Relaxed structures from a DFT study of NH adsorbed on Ru(0001), with a full layer of H in fcc hollows

They can include metastable forms and reference structures, such as a clean host or a free molecule. Learned potentials proposed many of the starting structures, and made any amorphous part.

A slab (H16Ru64), relaxed in r2SCAN+rVV10 with the first 32 atoms held:
80
Lattice="10.788 0 0 -5.394 9.3427 0 0 0 24" pbc="T T F"
Ru 0 1.557 5
Ru 2.697 1.557 5
Ru 5.394 1.557 5
Ru 8.091 1.557 5
Ru -1.349 3.893 5
Ru 1.349 3.893 5
Ru 4.045 3.893 5
Ru 6.743 3.893 5
Ru -2.697 6.229 5
Ru 0 6.229 5
Ru 2.697 6.229 5
Ru 5.394 6.229 5
Ru -4.045 8.564 5
Ru -1.349 8.564 5
Ru 1.349 8.564 5
Ru 4.045 8.564 5
Ru 1.349 0.779 7.126
Ru 4.045 0.779 7.126
Ru 6.743 0.779 7.126
Ru 9.44 0.779 7.126
Ru 0 3.114 7.126
Ru 2.697 3.114 7.126
Ru 5.394 3.114 7.126
Ru 8.091 3.114 7.126
Ru -1.349 5.45 7.126
Ru 1.349 5.45 7.126
Ru 4.045 5.45 7.126
Ru 6.743 5.45 7.126
Ru -2.697 7.786 7.126
Ru 0 7.786 7.126
Ru 2.697 7.786 7.126
Ru 5.394 7.786 7.126
Ru 0.008 1.553 9.228
Ru 2.697 1.552 9.232
Ru 5.401 1.551 9.228
Ru 8.094 1.556 9.223
Ru -1.347 3.879 9.24
Ru 1.35 3.889 9.238
Ru 4.052 3.889 9.237
Ru 6.751 3.89 9.228
Ru -2.689 6.228 9.23
Ru 0.003 6.227 9.238
Ru 2.701 6.23 9.238
Ru 5.399 6.232 9.232
Ru -4.043 8.563 9.232
Ru -1.344 8.557 9.23
Ru 1.361 8.569 9.24
Ru 4.053 8.56 9.228
Ru 1.378 0.775 11.333
Ru 4.07 0.784 11.333
Ru 6.724 0.798 11.308
Ru 0.027 3.132 11.335
Ru 2.702 3.116 11.334
Ru 5.42 3.099 11.307
Ru 8.065 3.121 11.308
Ru -1.337 5.445 11.338
Ru 1.354 5.447 11.339
Ru 4.047 5.445 11.334
Ru 6.75 5.426 11.333
Ru -2.687 7.78 11.339
Ru 0.01 7.779 11.338
Ru 2.696 7.754 11.335
Ru 5.412 7.762 11.333
Ru 9.435 0.781 11.478
H 8.079 -0.001 12.341
H -1.354 2.347 12.341
H 5.398 0.024 12.374
H 1.358 2.32 12.381
H 4.074 2.326 12.362
H 0.005 4.658 12.384
H 2.719 4.659 12.379
H 5.417 4.652 12.362
H 8.073 4.657 12.374
H -4.034 7 12.368
H -1.345 7.005 12.377
H 1.362 7.01 12.384
H 4.064 7.007 12.381
H -5.384 9.337 12.355
H -2.685 9.337 12.368
H 9.44 0.779 13.07

A slab (H17NRu64), relaxed in rev-vdW-DF2 with the first 32 atoms held:
82
Lattice="10.8452 0 0 -5.4226 9.3922 0 0 0 24.1272" pbc="T T F"
Ru 0 1.565 5.027
Ru 2.711 1.565 5.027
Ru 5.423 1.565 5.027
Ru 8.134 1.565 5.027
Ru -1.356 3.914 5.027
Ru 1.356 3.914 5.027
Ru 4.066 3.914 5.027
Ru 6.779 3.914 5.027
Ru -2.711 6.262 5.027
Ru 0 6.262 5.027
Ru 2.711 6.262 5.027
Ru 5.423 6.262 5.027
Ru -4.066 8.609 5.027
Ru -1.356 8.609 5.027
Ru 1.356 8.609 5.027
Ru 4.066 8.609 5.027
Ru 1.356 0.783 7.164
Ru 4.066 0.783 7.164
Ru 6.779 0.783 7.164
Ru 9.49 0.783 7.164
Ru 0 3.131 7.164
Ru 2.711 3.131 7.164
Ru 5.423 3.131 7.164
Ru 8.134 3.131 7.164
Ru -1.356 5.479 7.164
Ru 1.356 5.479 7.164
Ru 4.066 5.479 7.164
Ru 6.779 5.479 7.164
Ru -2.711 7.827 7.164
Ru 0 7.827 7.164
Ru 2.711 7.827 7.164
Ru 5.423 7.827 7.164
Ru -0.001 1.567 9.285
Ru 2.721 1.566 9.285
Ru 5.425 1.562 9.276
Ru 8.139 1.562 9.271
Ru -1.343 3.912 9.267
Ru 1.353 3.907 9.284
Ru 4.059 3.918 9.264
Ru 6.783 3.913 9.276
Ru -2.708 6.253 9.285
Ru -0.002 6.263 9.284
Ru 2.716 6.267 9.284
Ru 5.427 6.253 9.284
Ru -4.067 8.61 9.271
Ru -1.346 8.611 9.285
Ru 1.363 8.6 9.267
Ru 4.065 8.61 9.284
Ru 1.385 0.779 11.382
Ru 4.038 0.763 11.395
Ru 6.762 0.836 11.448
Ru 0.022 3.15 11.39
Ru 2.712 3.134 11.387
Ru 8.08 3.119 11.448
Ru -1.348 5.479 11.391
Ru 1.356 5.479 11.391
Ru 4.065 5.478 11.387
Ru 6.781 5.514 11.395
Ru -2.705 7.823 11.392
Ru 0.004 7.821 11.391
Ru 2.706 7.798 11.39
Ru 5.441 7.804 11.382
Ru 9.514 0.769 11.516
Ru 5.47 3.104 11.466
H 5.434 0.001 12.434
H 1.356 2.342 12.436
H -1.358 2.378 12.411
H 4.07 2.369 12.435
H 0.006 4.691 12.448
H 2.72 4.692 12.437
H 5.406 4.683 12.434
H 8.138 4.686 12.434
H -1.35 7.041 12.436
H 1.364 7.042 12.448
H 4.073 7.047 12.436
H -5.403 9.381 12.421
H 2.685 9.379 12.411
H -4.058 7.043 12.456
H -2.705 9.386 12.456
N 6.786 2.344 12.773
H 9.505 0.774 13.128
H 6.784 2.345 13.799

A slab (H17NRu64), relaxed in vdW-DF2 with the first 32 atoms held:
82
Lattice="11.1785 0 0 -5.5893 9.6809 0 0 0 24.8688" pbc="T T F"
Ru 0 1.613 5.181
Ru 2.795 1.613 5.181
Ru 5.589 1.613 5.181
Ru 8.384 1.613 5.181
Ru -1.398 4.034 5.181
Ru 1.398 4.034 5.181
Ru 4.191 4.034 5.181
Ru 6.987 4.034 5.181
Ru -2.795 6.455 5.181
Ru 0 6.455 5.181
Ru 2.795 6.455 5.181
Ru 5.589 6.455 5.181
Ru -4.191 8.874 5.181
Ru -1.398 8.874 5.181
Ru 1.398 8.874 5.181
Ru 4.191 8.874 5.181
Ru 1.398 0.807 7.384
Ru 4.191 0.807 7.384
Ru 6.987 0.807 7.384
Ru 9.782 0.807 7.384
Ru 0 3.227 7.384
Ru 2.795 3.227 7.384
Ru 5.589 3.227 7.384
Ru 8.384 3.227 7.384
Ru -1.398 5.647 7.384
Ru 1.398 5.647 7.384
Ru 4.191 5.647 7.384
Ru 6.987 5.647 7.384
Ru -2.795 8.068 7.384
Ru 0 8.068 7.384
Ru 2.795 8.068 7.384
Ru 5.589 8.068 7.384
Ru -1.382 4.031 9.548
Ru 4.185 4.038 9.543
Ru 1.407 8.863 9.548
Ru -0.004 1.613 9.57
Ru 2.807 1.613 9.57
Ru 5.594 1.61 9.559
Ru 8.393 1.609 9.556
Ru 1.396 4.026 9.565
Ru 6.992 4.031 9.559
Ru -2.79 6.444 9.57
Ru 5.596 6.444 9.57
Ru -0.001 6.455 9.565
Ru 2.801 6.459 9.565
Ru -4.191 8.874 9.554
Ru -1.386 8.876 9.57
Ru 4.19 8.878 9.57
Ru 1.434 0.805 11.727
Ru 4.159 0.784 11.743
Ru 0.029 3.249 11.735
Ru 2.793 3.229 11.734
Ru -1.389 5.645 11.738
Ru 1.398 5.647 11.74
Ru 4.19 5.648 11.734
Ru 6.99 5.687 11.743
Ru 2.79 8.032 11.735
Ru 5.609 8.037 11.727
Ru -2.789 8.064 11.74
Ru 0.006 8.062 11.738
Ru 6.965 0.864 11.805
Ru 5.635 3.201 11.827
Ru 8.323 3.218 11.805
Ru 9.811 0.79 11.926
H -1.394 2.461 12.726
H -5.557 9.662 12.743
H 2.762 9.658 12.726
H 1.401 2.416 12.761
H 4.19 2.447 12.762
H -2.788 4.835 12.763
H 0.009 4.843 12.775
H 2.796 4.84 12.761
H 5.565 4.829 12.762
H -4.182 7.256 12.788
H -1.394 7.259 12.758
H 1.4 7.252 12.775
H 4.198 7.26 12.761
H -2.785 9.675 12.788
H 0.008 9.678 12.764
N 6.991 2.418 13.143
H 9.792 0.801 13.544
H 6.992 2.418 14.163

A slab (H17NRu64), relaxed in RPBE with the first 32 atoms held:
82
Lattice="10.939 0 0 -5.4695 9.4735 0 0 0 24.336" pbc="T T F"
Ru 0 1.579 5.07
Ru 2.735 1.579 5.07
Ru 5.47 1.579 5.07
Ru 8.204 1.579 5.07
Ru -1.368 3.947 5.07
Ru 1.368 3.947 5.07
Ru 4.102 3.947 5.07
Ru 6.837 3.947 5.07
Ru -2.735 6.316 5.07
Ru 0 6.316 5.07
Ru 2.735 6.316 5.07
Ru 5.469 6.316 5.07
Ru -4.102 8.684 5.07
Ru -1.368 8.684 5.07
Ru 1.368 8.684 5.07
Ru 4.102 8.684 5.07
Ru 1.368 0.79 7.226
Ru 4.102 0.79 7.226
Ru 6.837 0.79 7.226
Ru 9.572 0.79 7.226
Ru 0 3.158 7.226
Ru 2.735 3.158 7.226
Ru 5.469 3.158 7.226
Ru 8.204 3.158 7.226
Ru -1.368 5.526 7.226
Ru 1.368 5.526 7.226
Ru 4.102 5.526 7.226
Ru 6.837 5.526 7.226
Ru -2.735 7.895 7.226
Ru 0 7.895 7.226
Ru 2.735 7.895 7.226
Ru 5.47 7.895 7.226
Ru 8.209 1.577 9.348
Ru -1.355 3.946 9.344
Ru 4.094 3.952 9.34
Ru -4.103 8.685 9.35
Ru 1.375 8.674 9.344
Ru -0.002 1.581 9.361
Ru 2.744 1.579 9.364
Ru 5.473 1.575 9.353
Ru 1.364 3.941 9.362
Ru 6.842 3.947 9.353
Ru -2.731 6.307 9.364
Ru -0.003 6.317 9.362
Ru 2.739 6.322 9.362
Ru 5.474 6.308 9.364
Ru -1.358 8.686 9.363
Ru 4.099 8.685 9.361
Ru 1.398 0.786 11.48
Ru 4.072 0.769 11.492
Ru 0.023 3.178 11.487
Ru 2.733 3.161 11.485
Ru -1.36 5.527 11.489
Ru 1.367 5.527 11.489
Ru 4.098 5.527 11.485
Ru 6.839 5.563 11.492
Ru -2.729 7.891 11.49
Ru 0.004 7.888 11.489
Ru 2.729 7.865 11.487
Ru 5.488 7.87 11.479
Ru 6.819 0.847 11.551
Ru 9.597 0.775 11.627
Ru 5.518 3.13 11.568
Ru 8.146 3.145 11.551
H 5.48 0.002 12.516
H -1.371 2.384 12.497
H 1.371 2.365 12.516
H 4.104 2.393 12.514
H 0.008 4.735 12.528
H 2.739 4.735 12.517
H 5.45 4.723 12.514
H 8.208 4.727 12.515
H -4.094 7.103 12.537
H -1.363 7.103 12.516
H 1.373 7.1 12.528
H 4.107 7.104 12.516
H -5.461 9.469 12.509
H -2.728 9.468 12.537
H 2.72 9.469 12.497
N 6.841 2.366 12.877
H 9.596 0.776 13.232
H 6.839 2.368 13.9

A slab (H17NRu64), relaxed in rev-vdW-DF2 with the first 32 atoms held:
82
Lattice="10.8452 0 0 -5.4226 9.3922 0 0 0 24.1272" pbc="T T F"
Ru 0 1.565 5.027
Ru 2.711 1.565 5.027
Ru 5.423 1.565 5.027
Ru 8.134 1.565 5.027
Ru -1.356 3.914 5.027
Ru 1.356 3.914 5.027
Ru 4.066 3.914 5.027
Ru 6.779 3.914 5.027
Ru -2.711 6.262 5.027
Ru 0 6.262 5.027
Ru 2.711 6.262 5.027
Ru 5.423 6.262 5.027
Ru -4.066 8.609 5.027
Ru -1.356 8.609 5.027
Ru 1.356 8.609 5.027
Ru 4.066 8.609 5.027
Ru 1.356 0.783 7.164
Ru 4.066 0.783 7.164
Ru 6.779 0.783 7.164
Ru 9.49 0.783 7.164
Ru 0 3.131 7.164
Ru 2.711 3.131 7.164
Ru 5.423 3.131 7.164
Ru 8.134 3.131 7.164
Ru -1.356 5.479 7.164
Ru 1.356 5.479 7.164
Ru 4.066 5.479 7.164
Ru 6.779 5.479 7.164
Ru -2.711 7.827 7.164
Ru 0 7.827 7.164
Ru 2.711 7.827 7.164
Ru 5.423 7.827 7.164
Ru -0.006 1.567 9.277
Ru 2.715 1.564 9.287
Ru 5.43 1.566 9.275
Ru 8.137 1.567 9.285
Ru -1.352 3.906 9.279
Ru 1.361 3.914 9.284
Ru 4.071 3.912 9.276
Ru 6.79 3.916 9.285
Ru -2.708 6.262 9.281
Ru 0.002 6.257 9.278
Ru 2.724 6.263 9.278
Ru 5.43 6.257 9.285
Ru -4.066 8.594 9.277
Ru -1.35 8.607 9.282
Ru 1.366 8.612 9.279
Ru 4.077 8.611 9.284
Ru 1.397 0.803 11.327
Ru 4.09 0.783 11.392
Ru 6.777 0.785 11.393
Ru 0.012 3.129 11.395
Ru 2.729 3.145 11.396
Ru 5.428 3.126 11.389
Ru 8.143 3.139 11.397
Ru -1.347 5.479 11.396
Ru 1.364 5.468 11.394
Ru 4.072 5.468 11.39
Ru 6.795 5.47 11.395
Ru -2.702 7.826 11.391
Ru 0.003 7.829 11.39
Ru 2.677 7.796 11.384
Ru 9.557 0.742 11.477
Ru 5.426 7.893 11.477
H -1.349 2.337 12.431
H 4.086 2.349 12.442
H 6.794 2.34 12.439
H 1.359 2.35 12.433
H -2.7 4.697 12.449
H 0.011 4.69 12.438
H 5.433 4.704 12.436
H -4.065 7.048 12.433
H -1.35 7.041 12.437
H 1.361 7.04 12.449
H 4.04 6.998 12.4
H -2.697 9.383 12.428
H 0.008 9.391 12.445
H 2.665 9.39 12.394
H 2.722 4.69 12.451
N 5.022 9.153 13.109
H 0.368 0.204 13.626
H 4.359 8.767 13.787

A slab (H17NRu64), relaxed in vdW-DF2 with the first 32 atoms held:
82
Lattice="11.1785 0 0 -5.5893 9.6809 0 0 0 24.8688" pbc="T T F"
Ru 0 1.613 5.181
Ru 2.795 1.613 5.181
Ru 5.589 1.613 5.181
Ru 8.384 1.613 5.181
Ru -1.398 4.034 5.181
Ru 1.398 4.034 5.181
Ru 4.191 4.034 5.181
Ru 6.987 4.034 5.181
Ru -2.795 6.455 5.181
Ru 0 6.455 5.181
Ru 2.795 6.455 5.181
Ru 5.589 6.455 5.181
Ru -4.191 8.874 5.181
Ru -1.398 8.874 5.181
Ru 1.398 8.874 5.181
Ru 4.191 8.874 5.181
Ru 1.398 0.807 7.384
Ru 4.191 0.807 7.384
Ru 6.987 0.807 7.384
Ru 9.782 0.807 7.384
Ru 0 3.227 7.384
Ru 2.795 3.227 7.384
Ru 5.589 3.227 7.384
Ru 8.384 3.227 7.384
Ru -1.398 5.647 7.384
Ru 1.398 5.647 7.384
Ru 4.191 5.647 7.384
Ru 6.987 5.647 7.384
Ru -2.795 8.068 7.384
Ru 0 8.068 7.384
Ru 2.795 8.068 7.384
Ru 5.589 8.068 7.384
Ru -0.009 1.615 9.561
Ru 2.803 1.614 9.569
Ru 5.598 1.613 9.556
Ru 8.391 1.615 9.574
Ru -1.393 4.026 9.564
Ru 1.403 4.034 9.57
Ru 4.197 4.032 9.558
Ru 7 4.036 9.571
Ru 0.002 6.449 9.564
Ru -2.791 6.455 9.565
Ru 2.808 6.455 9.563
Ru 5.599 6.451 9.573
Ru -4.191 8.855 9.56
Ru -1.392 8.871 9.568
Ru 1.408 8.876 9.563
Ru 4.205 8.876 9.57
Ru 1.443 0.83 11.661
Ru 4.22 0.808 11.744
Ru 6.978 0.81 11.74
Ru 0.013 3.224 11.745
Ru 2.815 3.244 11.747
Ru 5.594 3.224 11.738
Ru 8.393 3.239 11.747
Ru -1.39 5.646 11.748
Ru 1.408 5.637 11.745
Ru 4.195 5.631 11.739
Ru 7.008 5.636 11.746
Ru 2.752 8.032 11.726
Ru -2.785 8.069 11.742
Ru 0.003 8.071 11.742
Ru 9.859 0.762 11.847
Ru 5.593 8.141 11.847
H 8.339 0.01 12.71
H 4.17 7.212 12.718
H 1.405 2.422 12.757
H 4.207 2.423 12.77
H 6.999 2.415 12.764
H 9.782 2.404 12.763
H -2.781 4.845 12.784
H 0.009 4.836 12.765
H 2.8 4.834 12.784
H 5.599 4.848 12.762
H -1.393 7.259 12.765
H 1.397 7.255 12.782
H 6.981 7.265 12.764
H -2.781 9.679 12.752
H 0.004 9.678 12.78
N 5.162 9.425 13.527
H 0.328 0.18 14.054
H 4.496 9.041 14.193

A slab (H17NRu64), relaxed in RPBE with the first 32 atoms held:
82
Lattice="10.939 0 0 -5.4695 9.4735 0 0 0 24.336" pbc="T T F"
Ru 0 1.579 5.07
Ru 2.735 1.579 5.07
Ru 5.47 1.579 5.07
Ru 8.204 1.579 5.07
Ru -1.368 3.947 5.07
Ru 1.368 3.947 5.07
Ru 4.102 3.947 5.07
Ru 6.837 3.947 5.07
Ru -2.735 6.316 5.07
Ru 0 6.316 5.07
Ru 2.735 6.316 5.07
Ru 5.469 6.316 5.07
Ru -4.102 8.684 5.07
Ru -1.368 8.684 5.07
Ru 1.368 8.684 5.07
Ru 4.102 8.684 5.07
Ru 1.368 0.79 7.226
Ru 4.102 0.79 7.226
Ru 6.837 0.79 7.226
Ru 9.572 0.79 7.226
Ru 0 3.158 7.226
Ru 2.735 3.158 7.226
Ru 5.469 3.158 7.226
Ru 8.204 3.158 7.226
Ru -1.368 5.526 7.226
Ru 1.368 5.526 7.226
Ru 4.102 5.526 7.226
Ru 6.837 5.526 7.226
Ru -2.735 7.895 7.226
Ru 0 7.895 7.226
Ru 2.735 7.895 7.226
Ru 5.47 7.895 7.226
Ru -0.007 1.581 9.355
Ru 2.739 1.578 9.365
Ru 5.477 1.58 9.351
Ru 8.208 1.581 9.364
Ru -1.364 3.94 9.357
Ru 1.372 3.948 9.362
Ru 4.106 3.946 9.353
Ru 6.848 3.95 9.363
Ru -2.732 6.317 9.359
Ru 0.001 6.311 9.356
Ru 2.747 6.318 9.356
Ru 5.477 6.312 9.363
Ru -4.102 8.668 9.355
Ru -1.363 8.681 9.36
Ru 1.377 8.687 9.356
Ru 4.112 8.686 9.363
Ru 1.412 0.812 11.42
Ru 4.126 0.791 11.49
Ru 6.832 0.792 11.488
Ru 0.011 3.156 11.492
Ru 2.752 3.173 11.494
Ru 5.474 3.154 11.487
Ru 8.213 3.168 11.494
Ru -1.36 5.527 11.494
Ru 1.376 5.515 11.492
Ru 4.106 5.514 11.486
Ru 6.854 5.517 11.493
Ru -2.726 7.894 11.489
Ru 0.002 7.898 11.488
Ru 2.696 7.862 11.478
Ru 9.641 0.746 11.587
Ru 5.47 7.964 11.586
H 8.159 0.003 12.473
H 1.373 2.372 12.511
H 4.119 2.37 12.522
H 6.85 2.362 12.517
H 9.577 2.356 12.514
H -2.723 4.739 12.53
H 0.009 4.731 12.518
H 2.744 4.732 12.532
H 5.479 4.744 12.515
H -4.104 7.111 12.515
H -1.363 7.103 12.518
H 1.369 7.1 12.53
H 4.078 7.059 12.478
H -2.72 9.468 12.506
H 0.008 9.472 12.526
N 5.05 9.223 13.235
H 0.342 0.189 13.757
H 4.385 8.835 13.906
